Relaxed structures: amorphous Ta89Ba6Nb5 oxide

A learned potential made each cell by melting and quenching, and DFT then relaxed it at 0 K.

A cell of the glass, with its volume free (Ba2NbO72Ta27), relaxed in r2SCAN+rVV10:
102
Lattice="11.7059 0 0 0 11.7059 0 0 0 11.7059" pbc="T T T"
Nb 1.439 6.024 0.054
O 9.797 9.035 0.059
O 5.385 0.95 0.174
O 7.857 7.082 0.263
O 0.218 4.621 0.387
Ta 7.084 5.211 0.387
O 4.064 8.416 0.422
O 3.123 5.511 0.538
Ta 0.149 9.175 0.547
O 11.281 7.2 0.762
O 11.253 10.988 0.828
O 7.837 11.58 1.145
O 9.705 2.786 1.212
Ta 3.917 3.877 1.265
O 5.387 10.6 1.707
Ta 6.205 0.738 1.835
O 5.558 4.982 1.765
Ta 4.736 8.937 2.041
O 7.928 4.514 2.127
O 1.052 9.263 2.142
O 5.259 2.607 2.153
O 2.736 3.591 2.55
O 1.599 6.513 2.486
O 6.086 7.879 2.763
O 7.424 2.027 2.864
Ta 9.275 2.838 3.007
Ta 6.426 3.884 3.278
O 3.38 8.831 3.333
Ta 1.621 7.966 3.529
O 5.588 0.279 3.63
O 8.565 7.747 3.608
O 10.878 3.295 3.829
O 9.682 1.13 3.873
O 11.453 8.181 4.104
O 6.032 5.571 4.222
Ta 6.882 7.216 4.429
O 8.237 3.834 4.53
Ba 1.412 4.417 4.578
O 5.568 3.077 4.824
Ta 9.963 7.362 4.836
O 10.535 5.622 5.032
Ta 5.652 1.242 5.226
O 0.954 1.798 5.205
O 1.971 7.117 5.244
Ta 10.86 1.687 5.288
O 8.151 6.319 5.654
O 6.241 8.436 5.697
O 4.16 0.822 6.058
O 1.548 9.72 6.132
O 7.082 0.751 6.331
Ta 9.058 4.641 6.269
O 10.186 3.082 6.394
O 10.807 0.179 6.518
O 9.738 8.23 6.487
O 3.902 8.017 6.902
Ta 1.973 8.194 6.92
Ba 2.021 0.422 7.192
O 1.286 4.501 7.221
Ta 5.522 8.702 7.527
O 7.802 4.151 7.562
O 10.124 5.667 7.654
O 0.421 7.231 7.672
O 5.783 10.521 7.856
O 8.474 10.44 8.035
Ta 7.21 0.25 8.221
O 6.749 7.49 8.222
O 8.96 1.141 8.281
Ta 10.216 7.809 8.291
Ta 10.165 11.395 8.276
Ta 0.313 5.27 8.496
O 10.882 9.489 8.576
O 2.356 8.859 8.745
O 6.489 2.037 8.803
O 0.174 0.326 9.056
O 3.632 1.319 9.06
Ta 7.417 3.567 9.414
O 11.298 3.906 9.543
O 4.85 8.342 9.542
O 8.789 7.771 9.636
O 7.401 5.509 9.924
O 1.631 5.663 9.926
O 10.977 6.766 9.883
O 8.984 3.012 10.129
Ta 6.664 7.487 10.203
O 7.273 11.622 10.152
O 9.886 11.322 10.367
Ta 3.128 9.033 10.453
O 3.778 10.722 10.609
Ta 3.725 1.027 10.803
O 1.161 10.073 10.841
Ta 0.239 0.196 10.988
O 7.069 9.213 10.999
O 6.61 3.588 11.265
Ta 10.512 3.557 11.296
O 5.631 6.371 11.335
Ta 9.711 7.06 11.333
Ta 8.327 10.62 11.302
O 11.431 1.938 11.36
O 1.991 0.728 11.489
O 3.575 2.86 11.467
O 1.696 7.935 11.472
O 9.299 5.168 11.691

A cell of the glass, with its volume free (Ba2Nb2O72Ta26), relaxed in r2SCAN+rVV10:
102
Lattice="11.3139 0 0 0 11.3139 0 0 0 11.3139" pbc="T T T"
Ta 10.837 1.542 0.144
O 0.477 5.267 0.082
O 8.395 9.975 0.248
O 1.4 1.613 0.637
O 4.617 10.834 0.705
O 6.69 6.128 0.753
Ta 3.088 0.787 0.987
O 10.217 7.904 0.998
O 4.368 8.313 1.173
O 10.073 0.195 1.285
Ta 5.672 4.817 1.293
O 1.625 7.309 1.297
Ba 6.856 0.713 1.448
Ta 11.157 6.375 1.43
O 10.412 2.912 1.454
O 7.252 3.503 1.521
O 4.015 5.703 1.479
Ta 9.649 9.652 1.711
O 9.577 5.384 1.777
O 4.321 2.112 1.882
O 0.258 9.644 2.12
Ta 3.2 7.343 2.212
O 8.044 8.397 2.242
Ta 8.914 3.676 2.376
O 2.569 0.054 2.629
O 2.657 3.721 2.98
O 8.732 1.858 3.136
O 0.562 5.883 3.195
O 5.438 4.378 3.386
O 2.712 8.807 3.377
O 9.017 10.279 3.436
O 6.141 10.097 3.511
Ta 1.342 10.123 3.556
Ta 4.19 2.823 3.715
O 0.097 0.426 3.792
O 3.399 6.293 3.908
Nb 7.306 8.503 3.881
O 5.891 7.214 4.012
O 8.741 4.444 4.11
O 5.592 1.489 4.2
Ta 1.865 4.991 4.173
Ta 9.659 0.708 4.333
O 8.652 7.232 4.697
O 0.187 8.844 4.669
O 0.825 3.466 4.785
O 3.049 1.79 4.932
Ta 5.083 5.732 4.997
Ta 5.966 11.161 5.098
O 3.816 4.204 5.276
O 7.881 0.479 5.359
O 1.683 10.52 5.558
O 9.95 2.08 5.676
Ta 8.629 5.633 5.651
O 7.224 9.442 5.673
O 4.243 10.887 5.764
O 6.745 5.252 5.891
O 1.699 5.775 5.898
O 10.087 10.768 5.915
Ta 2.657 0.705 6.367
Ta 11.302 3.154 6.369
O 10.173 4.712 6.354
Ta 0.146 9.417 6.44
O 4.311 6.418 6.601
O 1.047 1.553 6.863
Ta 8.357 10.553 6.939
O 6.287 0.146 7.157
O 0.192 7.66 7.183
Ta 2.826 5.348 7.382
O 8.68 6.6 7.378
O 9.739 9.245 7.584
O 1.277 3.969 7.749
O 3.739 1.354 7.858
O 8.789 0.757 8.046
O 1.312 10.152 7.976
O 4.196 4.156 8.093
O 7.399 9.51 8.254
Ta 10.085 7.377 8.5
Ta 5.255 0.369 8.735
O 8.342 3.669 8.685
O 2.184 6.029 8.919
O 6.031 2.274 9.058
O 10.711 5.699 9.053
Ba 6.751 5.763 9.057
O 4.334 10.137 9.092
Ta 7.974 1.998 9.216
Ta 4.151 3.111 9.696
Ta 0.782 4.485 9.677
O 8.546 7.708 9.788
O 11.121 8.47 9.823
Ta 1.07 9.826 9.809
O 11.167 2.897 9.951
O 6.722 11.305 9.976
Ta 7.445 9.234 10.087
O 2.553 8.477 10.165
O 2.512 3.713 10.28
O 11.294 11.312 10.258
O 4.024 1.361 10.421
O 5.815 8.441 10.383
O 8.839 1.782 10.841
O 5.266 4.101 10.845
Nb 4.027 9.334 10.9
O 2.367 10.606 11.159

A cell of the glass, with its volume free (BaNb2O71Ta26), relaxed in r2SCAN+rVV10:
100
Lattice="10.7797 0 0 0 10.7797 0 0 0 10.7797" pbc="T T T"
O 7.424 7.967 0.017
O 4.684 7.709 0.103
Nb 8.616 9.669 0.111
O 10.197 3.38 0.281
Ta 0.858 6.517 0.348
O 8.034 5.433 0.376
O 6.891 10.635 0.37
O 1.797 1.064 0.469
Ta 5.037 2.791 0.593
Ta 10.681 1.478 0.715
Ta 8.345 3.397 0.726
O 10.259 10.329 0.657
Ta 6.118 6.402 0.92
Ta 3.086 9.025 0.962
O 3.221 3.081 1.133
O 5.569 4.641 1.136
O 9.942 7.23 1.146
O 8.794 1.579 1.256
O 4.606 9.848 1.712
O 0.931 5.097 1.844
O 2.466 7.205 1.805
O 5.632 1.592 1.897
O 8.142 9.425 2.031
O 1.868 9.772 2.238
Ta 6.42 10.481 2.325
Ta 1.921 3.646 2.374
O 7.773 3.75 2.43
O 7.274 6.968 2.404
O 0.653 2.121 2.46
O 4.924 6.812 2.606
Ta 9.179 7.353 2.898
O 3.319 4.683 3.212
O 9.385 5.651 3.542
Ta 3.205 6.55 3.454
O 10.699 8.251 3.559
O 5.991 9.1 3.646
O 7.259 0.615 3.79
Ta 1.127 9.629 4.02
O 10.474 0.13 4.134
O 9.466 2.744 4.133
Ta 6.216 7.298 4.228
O 2.622 8.298 4.219
O 1.621 3.282 4.275
Ta 8.13 4.197 4.298
O 6.643 5.391 4.344
O 2.147 0.523 4.619
O 8.232 7.97 4.574
Ta 0.201 1.903 4.708
O 4.395 6.95 5.049
O 2.063 6 5.146
O 6.967 2.951 5.228
O 5.073 0.942 5.404
Ta 7.027 1.045 5.611
O 0.176 3.571 6.047
O 8.791 4.758 6.044
O 1.091 8.859 6.008
Ta 3.384 0.811 6.076
Ta 1.992 4.304 6.06
O 6.551 7.248 6.145
O 3.071 2.718 6.186
O 8.801 1.219 6.319
Ta 2.951 7.898 6.255
O 3.618 9.584 6.265
O 7.122 9.953 6.277
Ta 8.085 8.37 6.5
O 0.569 1.183 6.578
O 9.701 7.187 7.115
O 9.58 9.686 7.089
Ba 6.088 4.597 7.204
O 3.455 4.973 7.266
O 6.455 1.594 7.636
Ta 9.906 4.477 7.566
Ta 9.948 0.779 7.799
O 1.09 4.776 7.801
O 1.815 7.431 7.807
O 4.357 7.544 7.783
O 3.302 0.692 7.939
Ta 0.213 8.419 7.865
O 9.506 2.802 8.141
O 7.419 7.862 8.313
O 8.319 5.206 8.476
O 0.804 10.188 8.472
O 5.746 9.861 8.877
Ta 2.893 4.32 9.002
O 2.183 2.634 9.124
Ta 5.536 7.982 9.088
O 8.427 0.2 9.256
Nb 6.415 0.8 9.287
Ta 2.051 0.665 9.397
O 0.066 1.33 9.535
O 9.611 8.436 9.524
O 4.593 3.912 9.578
O 10.419 5.991 9.667
O 6.219 6.202 9.671
Ta 8.528 6.672 9.667
O 4.783 1.369 10.099
O 3.095 9.968 10.118
O 2.26 5.47 10.327
O 6.952 2.677 10.39
O 1.487 8.139 10.576

A cell of the glass, with its volume free (Ba2NbO72Ta27), relaxed in r2SCAN+rVV10:
102
Lattice="11.429 0 0 0 11.429 0 0 0 11.429" pbc="T T T"
Ta 11.39 3.028 0.098
O 1.941 10.053 0.056
O 7.746 0.801 0.207
Ta 3.485 2.162 0.521
O 1.669 3.026 0.84
O 9.566 2.963 0.811
O 4.054 5.921 0.823
Ta 1.397 8.434 0.889
O 7.172 3.555 1.038
O 9.374 6.808 1.005
O 11.123 4.718 1.12
O 9.321 9.594 1.244
Ta 8.942 4.875 1.403
Ta 5.77 4.821 1.527
O 3.135 8.293 1.636
O 4.549 3.312 1.737
Ta 8.214 1.867 1.814
O 3.01 0.948 1.888
O 1.318 6.614 2.115
O 0.123 8.956 2.138
O 7.349 5.748 2.197
O 9.539 0.733 2.33
Ta 3.232 6.559 2.508
O 0.617 0.09 2.713
Ta 10.449 10.441 2.816
O 6.82 1.194 2.95
Ta 0.371 5.013 3.022
O 9.894 5.425 3.04
O 8.474 3.376 3.089
O 4.861 5.597 3.142
O 2.473 4.851 3.317
O 8.338 10.12 3.494
O 0.227 3.256 3.65
Ta 2.192 0.667 3.674
Ba 8.791 7.584 3.749
O 5.323 10.285 3.722
O 6.021 3.59 4.142
O 3.482 7.636 4.125
Ta 6.948 11.131 4.071
O 3.318 2.12 4.222
Ta 4.089 3.875 4.218
O 2.875 10.529 4.431
O 10.662 9.751 4.47
O 0.24 6.021 4.685
Ta 7.799 3.892 4.902
Ta 4.344 9.077 4.883
O 9.492 1.263 4.975
O 0.954 1.125 5.142
O 9.671 3.938 5.314
O 6.074 8.31 5.251
Ta 10.906 2.426 5.399
O 7.366 5.655 5.559
O 3.83 4.424 5.839
O 7.126 0.081 5.855
O 7.514 2.684 6.294
O 8.621 7.919 6.29
O 0.722 3.787 6.45
Ta 0.44 5.578 6.519
Ba 0.941 10.192 6.479
O 1.999 6.791 6.604
O 3.707 9.127 6.647
Ta 6.805 7.103 6.719
Nb 8.54 1.14 6.92
O 4.953 6.765 6.964
O 9.469 10.766 7.004
O 10.185 2.004 7.234
O 10.093 5.739 7.178
O 6.906 8.953 7.742
Ta 9.035 9.133 7.687
Ta 3.348 7.426 7.753
O 10.813 8.525 7.925
O 8.499 4.247 8.338
O 7.67 0.778 8.565
O 0.488 5.931 8.636
O 7.211 6.651 8.6
O 1.995 8.559 8.666
O 5.33 4.822 8.827
O 0.703 11.116 8.814
O 2.943 5.961 8.921
Ta 10.023 5.182 9.076
Ta 0.475 7.709 9.426
Ta 7.073 4.528 9.548
O 4.737 7.719 9.506
Ta 6.434 8.556 9.623
O 8.626 9.206 9.577
O 6.694 2.75 9.835
O 11.113 3.765 9.828
O 9.988 6.92 9.865
O 6.052 10.384 9.971
Ta 6.588 0.822 10.222
Ta 4.175 5.432 10.213
O 2.493 1.287 10.414
Ta 1.148 0.043 10.493
O 3.623 3.769 10.685
O 8.696 4.934 10.733
O 11.136 8.885 10.832
O 1.483 7.08 10.959
O 6.069 5.425 11.099
O 4.991 1.255 11.159
O 11.212 1.128 11.268
O 7.236 8.036 11.251
Ta 9.198 8.322 11.35

A cell of the glass, with its volume free (Ba2NbO72Ta27), relaxed in r2SCAN+rVV10:
102
Lattice="11.3114 0 0 0 11.3114 0 0 0 11.3114" pbc="T T T"
O 8.186 2.143 0.206
O 6.066 8.589 0.247
O 0.515 8.95 0.186
Ta 10.757 10.56 0.201
Ta 1.601 1.333 0.264
O 5.073 6.241 0.293
O 10.787 1.211 0.747
Ta 6.489 1.507 0.682
O 5.207 3.065 0.696
O 8.42 6.491 1.039
O 10.771 3.944 1.112
Ta 2.222 8.991 1.064
O 1.505 10.959 1.134
O 3.82 10.233 1.279
Ta 0.204 5.641 1.525
O 6.419 11.121 1.542
O 3.797 4.86 1.634
O 1.675 7.06 1.598
O 1.839 2.51 1.696
Ta 5.417 9.454 1.743
O 10.072 10.315 2.02
O 3.975 7.83 2.109
O 6.638 5.013 2.311
O 6.549 2.319 2.567
Ta 5.178 3.893 2.585
Ta 8.348 5.789 2.759
O 10.329 6.132 2.83
O 1.588 4.913 2.862
Ta 3.106 6.349 2.926
O 2.038 9.339 3.022
O 8.88 1.224 3.518
O 3.771 2.809 3.526
O 5.827 9.062 3.54
Ta 1.712 2.986 3.567
O 8.678 4.051 3.702
Ta 9.578 10.812 3.759
O 7.69 7.006 3.904
O 1.766 1.145 4.038
O 4.336 5.262 3.968
O 8.289 9.553 4.002
Ta 7.622 2.525 4.212
O 11.197 3.117 4.235
Ta 2.114 10.622 4.324
O 0.061 10.617 4.473
O 6.004 3.569 4.649
O 2.41 7.024 4.622
O 3.936 10.907 4.885
Ta 6.948 8.483 5.024
O 6.639 1.015 5.05
O 2.241 3.804 5.274
Ta 4.113 3.642 5.427
O 5.632 7.286 5.695
O 11.144 8.218 5.689
Ta 10.241 3.663 5.754
O 9.782 5.45 5.935
O 1.796 9.683 5.935
O 9.411 10.876 5.912
O 8.607 2.748 5.986
Ta 5.33 0.259 6.051
O 4.24 1.967 6.221
O 6.278 9.9 6.237
Ta 1.747 7.635 6.331
O 8.33 7.897 6.319
Ta 10.972 10.084 6.508
O 4.435 4.83 6.827
Ta 9.977 7.144 6.955
O 0.658 6.364 7.053
O 11.205 3.048 7.22
O 3.472 7.532 7.254
O 0.381 0.275 7.383
Ta 5.299 6.434 7.367
O 6.963 5.807 7.629
O 10.146 9.015 7.833
O 5.739 0.844 7.853
O 1.584 8.746 8.159
O 2.419 1.836 8.421
Ba 7.366 3.406 8.54
Ta 0.494 1.695 8.61
O 9.729 6.446 8.649
Ba 7.711 10.004 8.604
O 3.759 10.65 8.565
O 5.385 8.159 8.736
Ta 3.318 8.872 8.804
Ta 4.188 1.381 9.084
O 9.916 1.873 9.28
O 4.757 5.843 9.261
O 4.698 3.167 9.375
O 0.656 0.208 10.044
O 7.939 7.78 9.993
O 9.378 4.312 10.194
O 7.187 5.425 10.289
Ta 6.104 7.057 10.287
O 5.819 0.948 10.364
O 0.711 2.717 10.371
Ta 9.017 6.232 10.449
O 3.083 8.57 10.645
O 9.267 10.414 10.557
O 2.505 4.792 10.687
O 3.296 1.186 10.801
Nb 4.214 4.649 10.814
Ta 10.036 2.733 11.028
O 10.777 6.413 11.291

A cell of the glass, with its volume free (Ba2Nb2O72Ta26), relaxed in r2SCAN+rVV10:
102
Lattice="11.3245 0 0 0 11.3245 0 0 0 11.3245" pbc="T T T"
O 8.944 0.506 0
O 3.519 3.152 0.032
Ta 7.1 0.391 0.164
Ta 5.034 6.456 0.205
Ta 7.767 4.071 0.613
O 6.37 2.256 0.713
O 5.775 4.697 0.828
O 2.996 6.265 0.964
O 10.666 10.131 1.009
O 3.939 10.719 0.996
O 1.045 4.045 1.088
O 8.37 5.66 1.121
O 2.064 8.681 1.161
Ta 4.773 3.086 1.513
O 6.471 0.005 1.927
O 5.583 6.874 2.03
O 8.361 9.639 2.229
O 8.321 3.166 2.291
O 4.128 1.579 2.44
O 3.236 4.154 2.426
O 10.342 1.24 2.508
Ta 2.084 7.323 2.571
O 0.765 6.038 2.716
Ta 9.993 10.663 2.663
Ta 4.64 11.131 2.822
Ta 1.136 3.981 3.044
O 5.392 9.273 2.966
O 1.423 2.079 3.139
O 5.468 3.703 3.283
Ba 9.347 6.563 3.336
O 0.49 10.543 3.449
O 10.65 3.761 3.629
O 3.524 6.609 3.558
Ta 9.268 2.323 3.694
Ta 7.23 10.099 3.724
O 8.504 0.319 3.752
Ta 5.475 7.491 3.815
O 3.04 10.701 3.789
O 1.476 8.347 3.999
Nb 4.167 4.621 4.227
O 7.23 8.051 4.155
O 9.862 9.329 4.169
O 5.814 0.01 4.308
Ta 1.699 0.609 4.251
O 2.174 4.358 4.62
O 7.723 2.638 4.903
O 5.484 5.881 4.921
Ta 0.175 9.269 5.137
O 4.463 8.381 5.31
O 2.856 1.48 5.46
O 10.896 7.45 5.522
O 9.969 1.849 5.607
O 0.5 0.086 5.683
O 8.908 5.567 5.741
O 7.697 9.981 5.671
O 4.357 3.661 5.902
Ta 8.153 2.046 6.618
O 1.736 9.119 6.597
Ta 3.021 2.709 6.921
O 0.228 5.161 6.928
Ta 9.939 6.452 6.894
Ta 3.669 8.655 6.915
O 10.506 9.581 6.885
O 6.571 0.966 7.001
O 1.099 2.432 7.152
O 2.882 6.843 7.237
O 4.254 10.462 7.163
Ta 8.475 9.767 7.272
O 9.105 0.315 7.444
Ta 11.059 1.196 7.395
O 8.678 7.886 7.427
O 7.41 3.48 7.632
O 9.685 2.706 7.865
O 2.797 4.309 7.925
Ba 5.483 5.353 7.904
Nb 1.513 5.803 8.035
O 4.054 1.738 8.15
O 0.962 11.166 8.102
O 0.271 7.374 8.239
O 5.014 8.054 8.169
Ta 5.34 0.31 8.253
Ta 0.69 9.311 8.329
O 6.866 9.936 8.393
O 9.455 5.564 8.642
Ta 8.752 3.937 9.089
O 2.247 8.957 9.348
O 10.875 1.255 9.432
O 10.457 9.754 9.537
O 4.492 10.357 9.728
O 6.335 0.915 9.805
Ta 5.8 8.885 9.802
O 1.291 5.257 9.891
O 7.141 4.404 10
O 4.062 5.475 10.221
O 6.393 7.108 10.355
Ta 10.772 11.188 10.68
O 9.256 3.401 10.845
O 6.887 9.875 11.021
O 1.379 10.988 10.952
O 4.34 8.284 11.083
Ta 2.865 9.778 11.139
Ta 2.42 4.718 11.292
